Relaxed structures from a DFT study of these cases:
- (2,4-dimethylpentadienyl)(ethylcyclopentadienyl)ruthenium adsorbed on β-Si3N4(0001) with 6.0 OH and 6.0 NH per nm²
- the reaction O-H* + Ru(EtCp)(dmpd) → O-Ru(EtCp)* + Hdmpd (Ru(EtCp)(dmpd) = (2,4-dimethylpentadienyl)(ethylcyclopentadienyl)ruthenium) on β-Si3N4(0001) with 6.0 OH and 6.0 NH per nm²
- the reaction O-H* + Ru(EtCp)(dmpd) → O-Ru(dmpd)* + EtCpH (Ru(EtCp)(dmpd) = (2,4-dimethylpentadienyl)(ethylcyclopentadienyl)ruthenium) on β-Si3N4(0001) with 6.0 OH and 6.0 NH per nm²

They can include metastable forms and reference structures, such as a clean host or a free molecule. Learned potentials proposed many of the starting structures, and made any amorphous part.

A slab (C7H44N60O9RuSi45), relaxed in r2SCAN+rVV10 with the first 60 atoms held:
166
Lattice="13.1581 0 0 -6.5791 11.3953 0 0 0 30" pbc="T T F"
H 10.907 0.976 6
H 6.859 1.361 6
H 1.971 1.461 6
H 4.328 4.775 6
H 0.28 5.159 6
H 8.55 5.26 6
H -2.251 8.573 6
H 6.859 8.958 6
H 1.971 9.058 6
H 4.546 1.866 6.36
H -0.657 2.727 6.36
H 9.268 3.005 6.359
H -2.033 5.664 6.36
H 5.922 6.525 6.36
H 2.69 6.803 6.359
H 4.546 9.463 6.36
H -0.657 10.323 6.36
H -3.89 10.602 6.359
N 8.772 0 7.197
Si 10.487 0.212 7.197
Si 7.731 1.378 7.197
Si 1.52 2.207 7.197
N -0.203 2.392 7.197
N 4.609 2.426 7.197
N 8.752 2.779 7.197
N 2.193 3.798 7.197
Si 3.908 4.011 7.197
Si 1.152 5.177 7.197
Si 8.099 6.006 7.197
N -1.97 6.225 7.197
N 6.376 6.19 7.197
N 2.173 6.577 7.197
N -4.386 7.597 7.197
Si -2.672 7.809 7.197
Si 7.731 8.975 7.197
Si 1.52 9.804 7.197
N -0.203 9.989 7.197
N 4.609 10.023 7.197
N -4.406 10.375 7.197
N 4.386 0 8.649
N 10.985 1.02 8.649
N 1.97 1.372 8.649
N 6.782 1.406 8.649
Si 5.059 1.591 8.649
Si -1.152 2.42 8.649
Si 9.251 3.586 8.649
N -2.193 3.798 8.649
N 4.406 4.818 8.649
N 0.203 5.205 8.649
N 8.549 5.171 8.649
Si -1.52 5.39 8.649
Si 5.427 6.218 8.649
Si 2.672 7.384 8.649
N 4.386 7.597 8.649
N -2.173 8.617 8.649
N 1.97 8.969 8.649
N 6.782 9.003 8.649
Si 5.059 9.188 8.649
Si -1.152 10.017 8.649
Si -3.908 11.183 8.649
N 8.772 0 10.123
Si 10.494 0.198 10.099
Si 7.74 1.39 10.098
Si 1.509 2.212 10.101
N -0.219 2.395 10.101
N 4.616 2.412 10.098
N 8.767 2.789 10.1
N 2.193 3.803 10.114
Si 3.913 3.999 10.097
Si 1.16 5.191 10.097
Si 8.084 6.007 10.099
N -1.968 6.206 10.098
N 6.358 6.193 10.099
N 2.184 6.592 10.101
N -4.384 7.595 10.12
Si -2.665 7.795 10.1
Si 7.74 8.984 10.097
Si 1.502 9.806 10.098
N -0.223 9.996 10.101
N 4.613 10.005 10.1
N -4.398 10.389 10.1
N 4.416 4.795 11.548
N 0.217 5.232 11.546
N 6.794 8.991 11.542
N 10.996 0.993 11.552
N 1.959 1.391 11.553
N 6.8 1.429 11.551
Si 5.076 1.588 11.559
Si -1.158 2.402 11.567
Si 9.249 3.603 11.561
N 8.519 5.169 11.551
Si -1.504 5.386 11.561
Si 5.414 6.205 11.561
Si 2.662 7.405 11.564
N -2.161 8.589 11.552
N 1.938 8.975 11.553
Si 5.081 9.178 11.561
Si -1.175 10.005 11.562
Si -3.923 11.203 11.568
N 4.382 0.005 11.657
N -2.189 3.795 11.663
N 4.382 7.595 11.663
N -4.435 10.32 12.928
Si 10.473 0.217 13.018
Si 7.734 1.362 13.015
Si 1.543 2.211 13.028
N -0.164 2.415 12.978
N 4.574 2.45 12.966
N 8.767 2.731 12.971
Si 3.886 4.023 13.012
Si 1.149 5.163 13.011
Si 8.113 6.009 13.019
N -2.024 6.24 12.962
N 6.407 6.213 12.973
N 2.173 6.542 12.974
Si -2.695 7.825 13.023
Si 7.731 8.953 13.011
Si 1.531 9.817 13.018
N -0.174 10.025 12.97
N 4.566 10.036 12.966
N 2.19 3.81 13.124
N 8.772 0.001 13.156
N 8.768 7.588 13.157
H 4.13 1.823 13.641
H 9.544 2.63 13.624
H -0.465 3.14 13.63
H -2.489 5.617 13.622
H 2.949 6.438 13.628
H 6.11 6.94 13.624
H 4.113 9.412 13.633
H -0.482 10.757 13.609
H -3.957 10.575 13.789
H 11.86 1.396 14.22
H 6.003 1.96 14.205
H 8.454 4.216 14.22
H 5.263 5.21 14.22
H -0.57 5.757 14.222
H 1.865 8.029 14.226
H -1.284 8.986 14.197
O 10.944 1.081 14.321
O 6.747 1.342 14.321
O 2.046 1.414 14.341
O 4.351 4.887 14.319
O 0.164 5.126 14.314
O 8.626 5.168 14.322
O -2.184 8.642 14.338
O 6.752 8.907 14.321
O 2.04 8.98 14.324
H 6.047 9.571 14.258
H -1.121 10.93 15.787
Ru 2.913 0.834 15.941
H -3.277 9.468 16.463
C -1.894 11.217 16.482
H 6.864 10.655 16.632
C -3.033 10.44 16.863
H 5.32 1.888 17.065
H 7.568 9.125 17.136
C 4.621 1.073 17.171
C 7.119 10.049 17.503
C -3.807 11.206 17.797
C 3.448 1.059 17.982
H 6.195 9.789 18.02
C -5.1 10.81 18.432
H 3.083 1.88 18.582
H 0.987 0.317 18.805
H -4.872 10.197 19.313

A molecule (C7H12), relaxed in r2SCAN+rVV10:
19
C7H12
H -1.02 -0.009 -2.408
C -1.369 0.065 -1.373
C -0.596 -0.853 -0.479
C -1.003 -2.293 -0.557
C 0.379 -0.464 0.359
C 0.918 0.879 0.576
C 1.26 1.201 2.004
C 1.146 1.759 -0.407
H -2.424 -0.223 -1.382
H -1.284 1.106 -1.068
H -0.907 -2.665 -1.582
H -2.057 -2.413 -0.286
H -0.402 -2.925 0.096
H 0.801 -1.231 1.008
H 0.373 1.139 2.641
H 1.69 2.197 2.099
H 1.977 0.476 2.398
H 0.964 1.515 -1.444
H 1.553 2.74 -0.192

A slab (C7H44N60O9RuSi45), relaxed in r2SCAN+rVV10 with the first 60 atoms held:
166
Lattice="13.1581 0 0 -6.5791 11.3953 0 0 0 30" pbc="T T F"
H 10.907 0.976 6
H 6.859 1.361 6
H 1.971 1.461 6
H 4.328 4.775 6
H 0.28 5.159 6
H 8.55 5.26 6
H -2.251 8.573 6
H 6.859 8.958 6
H 1.971 9.058 6
H 4.546 1.866 6.36
H -0.657 2.727 6.36
H 9.268 3.005 6.359
H -2.033 5.664 6.36
H 5.922 6.525 6.36
H 2.69 6.803 6.359
H 4.546 9.463 6.36
H -0.657 10.323 6.36
H -3.89 10.602 6.359
N 8.772 0 7.197
Si 10.487 0.212 7.197
Si 7.731 1.378 7.197
Si 1.52 2.207 7.197
N -0.203 2.392 7.197
N 4.609 2.426 7.197
N 8.752 2.779 7.197
N 2.193 3.798 7.197
Si 3.908 4.011 7.197
Si 1.152 5.177 7.197
Si 8.099 6.006 7.197
N -1.97 6.225 7.197
N 6.376 6.19 7.197
N 2.173 6.577 7.197
N -4.386 7.597 7.197
Si -2.672 7.809 7.197
Si 7.731 8.975 7.197
Si 1.52 9.804 7.197
N -0.203 9.989 7.197
N 4.609 10.023 7.197
N -4.406 10.375 7.197
N 4.386 0 8.649
N 10.985 1.02 8.649
N 1.97 1.372 8.649
N 6.782 1.406 8.649
Si 5.059 1.591 8.649
Si -1.152 2.42 8.649
Si 9.251 3.586 8.649
N -2.193 3.798 8.649
N 4.406 4.818 8.649
N 0.203 5.205 8.649
N 8.549 5.171 8.649
Si -1.52 5.39 8.649
Si 5.427 6.218 8.649
Si 2.672 7.384 8.649
N 4.386 7.597 8.649
N -2.173 8.617 8.649
N 1.97 8.969 8.649
N 6.782 9.003 8.649
Si 5.059 9.188 8.649
Si -1.152 10.017 8.649
Si -3.908 11.183 8.649
N 8.772 0 10.123
Si 10.493 0.198 10.099
Si 7.74 1.391 10.097
Si 1.51 2.211 10.102
N -0.219 2.395 10.101
N 4.616 2.412 10.098
N 8.767 2.79 10.099
N 2.193 3.803 10.114
Si 3.913 3.998 10.098
Si 1.16 5.19 10.097
Si 8.084 6.007 10.099
N -1.967 6.207 10.098
N 6.358 6.192 10.1
N 2.184 6.592 10.101
N -4.384 7.595 10.12
Si -2.665 7.796 10.1
Si 7.74 8.984 10.097
Si 1.502 9.806 10.098
N -0.223 9.995 10.101
N 4.612 10.005 10.1
N -4.397 10.389 10.1
N 4.416 4.793 11.55
N 0.218 5.23 11.547
N 6.793 8.991 11.54
N 10.997 0.993 11.551
N 1.959 1.39 11.554
N 6.8 1.431 11.551
Si 5.075 1.587 11.56
Si -1.158 2.403 11.566
Si 9.25 3.604 11.56
N 8.519 5.17 11.55
Si -1.503 5.388 11.562
Si 5.414 6.203 11.562
Si 2.661 7.404 11.565
N -2.162 8.589 11.553
N 1.938 8.975 11.553
Si 5.079 9.178 11.559
Si -1.175 10.005 11.563
Si -3.923 11.203 11.568
N 4.383 0.004 11.656
N -2.188 3.796 11.661
N 4.381 7.594 11.663
N -4.432 10.317 12.926
Si 10.473 0.218 13.017
Si 7.737 1.364 13.012
Si 1.541 2.206 13.032
N -0.164 2.416 12.977
N 4.573 2.446 12.97
N 8.77 2.732 12.968
Si 3.886 4.02 13.014
Si 1.149 5.158 13.012
Si 8.112 6.009 13.019
N -2.023 6.242 12.962
N 6.407 6.212 12.973
N 2.172 6.539 12.974
Si -2.697 7.826 13.024
Si 7.73 8.953 13.008
Si 1.531 9.818 13.017
N -0.173 10.025 12.969
N 4.565 10.035 12.965
N 2.19 3.805 13.128
N 8.772 0.002 13.154
N 8.766 7.588 13.158
H 4.126 1.819 13.643
H 9.545 2.633 13.623
H -0.467 3.136 13.632
H -2.482 5.619 13.625
H 2.946 6.44 13.631
H 6.109 6.937 13.626
H 4.107 9.412 13.629
H -0.488 10.745 13.618
H -3.957 10.575 13.787
H 11.861 1.391 14.226
H 6.007 1.973 14.194
H 8.451 4.217 14.226
H 5.264 5.204 14.227
H -0.561 5.76 14.236
H 1.862 8.033 14.235
H -1.288 8.98 14.217
H 6.031 9.574 14.228
O 10.943 1.081 14.321
O 2.028 1.396 14.343
O 6.751 1.356 14.318
O 4.351 4.882 14.323
O 0.167 5.122 14.317
O 8.626 5.168 14.323
O -2.19 8.641 14.343
O 6.742 8.917 14.312
O 2.043 8.984 14.325
H 5.588 0.024 15.888
Ru 2.858 0.851 15.979
H -2.884 9.579 16.456
C 4.754 0.144 16.563
H 7.451 9.586 16.603
C -2.818 10.565 16.891
H 4.983 2.279 17.216
C 4.443 1.346 17.277
H -4.731 8.507 17.595
C 7.69 9.312 17.63
C -3.743 11.152 17.814
C 3.264 1.101 18.045
H 6.787 8.913 18.092
C -4.947 10.507 18.416
H -5.731 11.264 18.525
H 2.74 1.827 18.649
H -4.685 10.196 19.436

A slab (H36N60O9Si45), relaxed in r2SCAN+rVV10 with the first 60 atoms held:
150
Lattice="13.1581 0 0 -6.5791 11.3953 0 0 0 30" pbc="T T F"
H 10.907 0.976 6
H 6.859 1.361 6
H 1.971 1.461 6
H 4.328 4.775 6
H 0.28 5.159 6
H 8.55 5.26 6
H -2.251 8.573 6
H 6.859 8.958 6
H 1.971 9.058 6
H 4.546 1.866 6.36
H -0.657 2.727 6.36
H 9.268 3.005 6.359
H -2.033 5.664 6.36
H 5.922 6.525 6.36
H 2.69 6.803 6.359
H 4.546 9.463 6.36
H -0.657 10.323 6.36
H -3.89 10.602 6.359
N 8.772 0 7.197
Si 10.487 0.212 7.197
Si 7.731 1.378 7.197
Si 1.52 2.207 7.197
N -0.203 2.392 7.197
N 4.609 2.426 7.197
N 8.752 2.779 7.197
N 2.193 3.798 7.197
Si 3.908 4.011 7.197
Si 1.152 5.177 7.197
Si 8.099 6.006 7.197
N -1.97 6.225 7.197
N 6.376 6.19 7.197
N 2.173 6.577 7.197
N -4.386 7.597 7.197
Si -2.672 7.809 7.197
Si 7.731 8.975 7.197
Si 1.52 9.804 7.197
N -0.203 9.989 7.197
N 4.609 10.023 7.197
N -4.406 10.375 7.197
N 4.386 0 8.649
N 10.985 1.02 8.649
N 1.97 1.372 8.649
N 6.782 1.406 8.649
Si 5.059 1.591 8.649
Si -1.152 2.42 8.649
Si 9.251 3.586 8.649
N -2.193 3.798 8.649
N 4.406 4.818 8.649
N 0.203 5.205 8.649
N 8.549 5.171 8.649
Si -1.52 5.39 8.649
Si 5.427 6.218 8.649
Si 2.672 7.384 8.649
N 4.386 7.597 8.649
N -2.173 8.617 8.649
N 1.97 8.969 8.649
N 6.782 9.003 8.649
Si 5.059 9.188 8.649
Si -1.152 10.017 8.649
Si -3.908 11.183 8.649
N 8.772 0 10.12
Si 10.493 0.198 10.098
Si 7.741 1.39 10.097
Si 1.509 2.211 10.1
N -0.218 2.395 10.102
N 4.613 2.412 10.097
N 8.768 2.789 10.099
N 2.192 3.802 10.121
Si 3.913 3.999 10.096
Si 1.159 5.192 10.098
Si 8.084 6.007 10.099
N -1.966 6.207 10.099
N 6.358 6.192 10.099
N 2.185 6.591 10.101
N -4.384 7.595 10.117
Si -2.665 7.797 10.101
Si 7.738 8.983 10.098
Si 1.501 9.807 10.098
N -0.223 9.996 10.102
N 4.613 10.005 10.099
N -4.399 10.389 10.1
N 10.996 0.994 11.549
N 6.8 1.431 11.548
N 4.414 4.797 11.547
N 0.217 5.23 11.549
N 8.519 5.17 11.549
N 6.793 8.991 11.54
N 1.96 1.387 11.557
Si 5.079 1.587 11.557
Si -1.164 2.404 11.563
Si 9.245 3.603 11.563
Si -1.506 5.391 11.565
Si 5.415 6.207 11.563
Si 2.663 7.408 11.563
N -2.165 8.593 11.551
N 1.94 8.975 11.55
Si 5.08 9.181 11.561
Si -1.171 10.004 11.567
Si -3.92 11.194 11.569
N 4.383 0.005 11.659
N -2.191 3.798 11.665
N 4.382 7.596 11.663
N -4.445 10.325 12.931
Si 10.471 0.219 13.015
Si 7.731 1.359 13.015
Si 1.539 2.222 13.006
N -0.164 2.421 12.975
N 4.57 2.451 12.962
N 8.761 2.731 12.968
Si 3.89 4.027 13.009
Si 1.147 5.169 13.013
Si 8.113 6.011 13.017
N -2.019 6.249 12.968
N 6.406 6.209 12.974
N 2.174 6.54 12.972
Si -2.699 7.834 13.026
Si 7.725 8.952 13.012
Si 1.534 9.817 13.018
N -0.168 10.02 12.968
N 4.568 10.041 12.964
N 8.773 0.002 13.147
N 2.189 3.81 13.148
N 8.764 7.589 13.142
H 4.115 1.815 13.614
H 9.532 2.637 13.629
H -0.468 3.151 13.619
H -2.488 5.629 13.628
H 2.944 6.449 13.634
H 6.11 6.933 13.629
H 4.123 9.419 13.638
H -0.486 10.714 13.643
H -3.961 10.566 13.788
H 11.854 1.396 14.224
H 6.028 1.978 14.232
H 8.449 4.226 14.24
H 5.259 5.204 14.245
H -0.571 5.75 14.239
O 10.936 1.09 14.316
O 6.747 1.332 14.317
O 2.086 1.359 14.301
O 4.345 4.882 14.324
O 0.165 5.12 14.318
O 8.635 5.176 14.319
H 1.862 8.041 14.253
O -2.228 8.665 14.343
O 6.751 8.899 14.322
H -1.311 8.969 14.279
O 2.056 8.989 14.324
H 6.057 9.574 14.285
H 2.113 1.864 15.119

A slab (C7H46N60O9RuSi45), relaxed in r2SCAN+rVV10 with the first 60 atoms held:
168
Lattice="13.1581 0 0 -6.5791 11.3953 0 0 0 30" pbc="T T F"
H 10.907 0.976 6
H 6.859 1.361 6
H 1.971 1.461 6
H 4.328 4.775 6
H 0.28 5.159 6
H 8.55 5.26 6
H -2.251 8.573 6
H 6.859 8.958 6
H 1.971 9.058 6
H 4.546 1.866 6.36
H -0.657 2.727 6.36
H 9.268 3.005 6.359
H -2.033 5.664 6.36
H 5.922 6.525 6.36
H 2.69 6.803 6.359
H 4.546 9.463 6.36
H -0.657 10.323 6.36
H -3.89 10.602 6.359
N 8.772 0 7.197
Si 10.487 0.212 7.197
Si 7.731 1.378 7.197
Si 1.52 2.207 7.197
N -0.203 2.392 7.197
N 4.609 2.426 7.197
N 8.752 2.779 7.197
N 2.193 3.798 7.197
Si 3.908 4.011 7.197
Si 1.152 5.177 7.197
Si 8.099 6.006 7.197
N -1.97 6.225 7.197
N 6.376 6.19 7.197
N 2.173 6.577 7.197
N -4.386 7.597 7.197
Si -2.672 7.809 7.197
Si 7.731 8.975 7.197
Si 1.52 9.804 7.197
N -0.203 9.989 7.197
N 4.609 10.023 7.197
N -4.406 10.375 7.197
N 4.386 0 8.649
N 10.985 1.02 8.649
N 1.97 1.372 8.649
N 6.782 1.406 8.649
Si 5.059 1.591 8.649
Si -1.152 2.42 8.649
Si 9.251 3.586 8.649
N -2.193 3.798 8.649
N 4.406 4.818 8.649
N 0.203 5.205 8.649
N 8.549 5.171 8.649
Si -1.52 5.39 8.649
Si 5.427 6.218 8.649
Si 2.672 7.384 8.649
N 4.386 7.597 8.649
N -2.173 8.617 8.649
N 1.97 8.969 8.649
N 6.782 9.003 8.649
Si 5.059 9.188 8.649
Si -1.152 10.017 8.649
Si -3.908 11.183 8.649
N 8.772 0 10.123
Si 10.493 0.199 10.099
Si 7.74 1.391 10.098
Si 1.509 2.213 10.099
N -0.219 2.396 10.102
N 4.616 2.413 10.097
N 8.77 2.789 10.1
N 2.193 3.804 10.116
Si 3.913 3.998 10.097
Si 1.16 5.191 10.096
Si 8.085 6.006 10.1
N -1.968 6.205 10.1
N 6.358 6.192 10.1
N 2.184 6.592 10.1
N -4.384 7.594 10.121
Si -2.664 7.796 10.101
Si 7.739 8.983 10.097
Si 1.501 9.807 10.098
N -0.223 9.994 10.102
N 4.612 10.005 10.1
N -4.398 10.387 10.097
N 1.963 1.391 11.545
N 6.8 1.431 11.55
N 4.415 4.795 11.55
N 0.217 5.23 11.547
N 6.792 8.988 11.541
N 10.999 0.992 11.552
Si 5.077 1.587 11.559
Si -1.153 2.4 11.572
Si 9.251 3.6 11.563
N 8.52 5.167 11.551
Si -1.505 5.387 11.564
Si 5.414 6.204 11.562
Si 2.661 7.405 11.562
N -2.162 8.589 11.554
N 1.94 8.975 11.551
Si 5.079 9.178 11.559
Si -1.173 10.005 11.566
Si -3.921 11.203 11.56
N 4.383 0.005 11.655
N -2.186 3.794 11.671
N 4.381 7.594 11.664
N -4.432 10.312 12.913
Si 10.472 0.218 13.016
Si 7.731 1.358 13.016
Si 1.555 2.197 13.031
N -0.154 2.402 12.984
N 4.571 2.445 12.97
N 8.766 2.728 12.97
Si 3.886 4.02 13.012
Si 1.15 5.159 13.008
Si 8.112 6.006 13.02
N -2.021 6.246 12.968
N 6.405 6.209 12.975
N 2.175 6.537 12.971
Si -2.699 7.832 13.028
Si 7.73 8.95 13.008
Si 1.53 9.815 13.017
N -0.172 10.021 12.97
N 4.569 10.034 12.971
N 2.189 3.805 13.138
N 8.764 7.585 13.157
N 2.194 11.394 13.153
H 4.074 1.819 13.606
H 9.541 2.628 13.625
H -0.457 3.119 13.643
H -2.49 5.623 13.625
H 2.953 6.434 13.623
H 6.109 6.936 13.628
H 4.088 9.412 13.62
H -0.484 10.727 13.636
H -3.967 10.595 13.766
H 11.862 1.377 14.241
H 5.998 1.955 14.192
H 8.451 4.212 14.22
H 5.261 5.203 14.229
H -0.577 5.766 14.201
H 1.872 8.026 14.219
H 6.011 9.563 14.184
O 10.937 1.085 14.32
O 6.741 1.338 14.315
O 2.156 1.354 14.276
O 4.348 4.881 14.325
O 0.161 5.138 14.31
O 8.626 5.163 14.321
O -2.217 8.657 14.348
O 6.747 8.939 14.319
H -1.308 8.981 14.257
O 2.052 8.976 14.319
H 6.107 11.016 16.109
Ru 1.713 1.241 16.163
H 1.229 3.905 16.272
C -0.138 0.479 16.69
H 12.248 1.231 16.806
C 0.867 3.016 16.784
H -0.216 2.987 16.859
H 7.576 9.506 17.178
H 3.306 3.902 17.435
C 0.785 0.166 17.743
C 1.716 2.52 17.833
C -5.471 10.13 18.067
C 1.568 1.193 18.334
C 2.916 3.313 18.267
H -4.458 10.011 18.454
H 3.714 2.677 18.653
H 6.987 9.75 18.816
H 2.355 0.857 19.004
H 2.63 4.018 19.054

A slab (C7H46N60O9RuSi45), relaxed in r2SCAN+rVV10 with the first 60 atoms held:
168
Lattice="13.1581 0 0 -6.5791 11.3953 0 0 0 30" pbc="T T F"
H 10.907 0.976 6
H 6.859 1.361 6
H 1.971 1.461 6
H 4.328 4.775 6
H 0.28 5.159 6
H 8.55 5.26 6
H -2.251 8.573 6
H 6.859 8.958 6
H 1.971 9.058 6
H 4.546 1.866 6.36
H -0.657 2.727 6.36
H 9.268 3.005 6.359
H -2.033 5.664 6.36
H 5.922 6.525 6.36
H 2.69 6.803 6.359
H 4.546 9.463 6.36
H -0.657 10.323 6.36
H -3.89 10.602 6.359
N 8.772 0 7.197
Si 10.487 0.212 7.197
Si 7.731 1.378 7.197
Si 1.52 2.207 7.197
N -0.203 2.392 7.197
N 4.609 2.426 7.197
N 8.752 2.779 7.197
N 2.193 3.798 7.197
Si 3.908 4.011 7.197
Si 1.152 5.177 7.197
Si 8.099 6.006 7.197
N -1.97 6.225 7.197
N 6.376 6.19 7.197
N 2.173 6.577 7.197
N -4.386 7.597 7.197
Si -2.672 7.809 7.197
Si 7.731 8.975 7.197
Si 1.52 9.804 7.197
N -0.203 9.989 7.197
N 4.609 10.023 7.197
N -4.406 10.375 7.197
N 4.386 0 8.649
N 10.985 1.02 8.649
N 1.97 1.372 8.649
N 6.782 1.406 8.649
Si 5.059 1.591 8.649
Si -1.152 2.42 8.649
Si 9.251 3.586 8.649
N -2.193 3.798 8.649
N 4.406 4.818 8.649
N 0.203 5.205 8.649
N 8.549 5.171 8.649
Si -1.52 5.39 8.649
Si 5.427 6.218 8.649
Si 2.672 7.384 8.649
N 4.386 7.597 8.649
N -2.173 8.617 8.649
N 1.97 8.969 8.649
N 6.782 9.003 8.649
Si 5.059 9.188 8.649
Si -1.152 10.017 8.649
Si -3.908 11.183 8.649
N 8.772 0 10.124
Si 10.493 0.199 10.1
Si 7.739 1.391 10.098
Si 1.51 2.212 10.101
N -0.219 2.395 10.102
N 4.616 2.412 10.098
N 8.769 2.789 10.1
N 2.193 3.804 10.116
Si 3.913 3.998 10.097
Si 1.16 5.191 10.096
Si 8.085 6.006 10.099
N -1.968 6.206 10.099
N 6.359 6.19 10.1
N 2.184 6.592 10.099
N -4.384 7.594 10.121
Si -2.664 7.796 10.101
Si 7.74 8.983 10.095
Si 1.501 9.807 10.098
N -0.223 9.995 10.102
N 4.612 10.005 10.1
N -4.398 10.387 10.098
N 1.962 1.392 11.549
N 4.415 4.793 11.55
N 0.217 5.232 11.546
N 6.792 8.987 11.537
N 10.998 0.991 11.554
N 6.8 1.432 11.551
Si 5.076 1.587 11.561
Si -1.155 2.4 11.57
Si 9.251 3.6 11.563
N 8.522 5.167 11.55
Si -1.505 5.387 11.563
Si 5.414 6.202 11.562
Si 2.664 7.405 11.56
N -2.163 8.59 11.554
N 1.941 8.975 11.551
Si 5.08 9.177 11.556
Si -1.173 10.006 11.566
Si -3.923 11.204 11.563
N 4.382 0.004 11.658
N -2.186 3.794 11.669
N 4.383 7.593 11.661
N -4.443 10.318 12.919
Si 10.476 0.215 13.019
Si 7.733 1.358 13.017
Si 1.55 2.197 13.035
N -0.157 2.403 12.98
N 4.568 2.445 12.971
N 8.767 2.728 12.97
Si 3.884 4.02 13.013
Si 1.152 5.163 13.006
Si 8.113 6.006 13.018
N -2.02 6.245 12.967
N 6.407 6.207 12.973
N 2.181 6.537 12.969
Si -2.697 7.832 13.027
Si 7.729 8.948 13.004
Si 1.532 9.816 13.017
N -0.17 10.023 12.97
N 4.569 10.031 12.968
N 2.186 3.806 13.139
N 8.776 -0.001 13.156
N 8.765 7.585 13.153
H 4.076 1.821 13.613
H 9.543 2.632 13.626
H -0.472 3.109 13.644
H -2.493 5.623 13.622
H 2.958 6.434 13.62
H 6.11 6.934 13.626
H 4.09 9.408 13.619
H -0.482 10.729 13.636
H -3.997 10.615 13.777
H 6.002 1.957 14.2
H 8.451 4.216 14.225
H 5.259 5.201 14.235
H -0.578 5.783 14.185
H 1.873 8.025 14.218
H 6.005 9.548 14.179
O 10.948 1.071 14.33
O 6.745 1.338 14.317
H 11.878 1.35 14.258
O 2.136 1.376 14.302
O 4.344 4.884 14.324
O 0.163 5.163 14.309
O 8.629 5.167 14.321
O -2.215 8.654 14.349
O 6.737 8.917 14.306
H -1.306 8.979 14.258
O 2.051 8.976 14.319
H 0.245 3.597 15.979
Ru 1.588 1.234 16.166
H 6.637 10.389 16.228
H -0.847 2.298 16.629
C 0.166 2.683 16.563
H 12.223 0.435 16.705
C -6.537 11.362 16.716
H 2.157 4.372 17.151
H -4.758 9.543 17.538
C 1.074 2.6 17.674
C 0.934 0.078 17.835
C 1.928 3.78 18.039
C 1.323 1.353 18.321
C -4.915 10.262 18.345
H 2.863 3.483 18.515
H 1.383 4.433 18.729
H -3.95 10.515 18.785
H 2.13 1.355 19.048
H -5.517 9.759 19.108
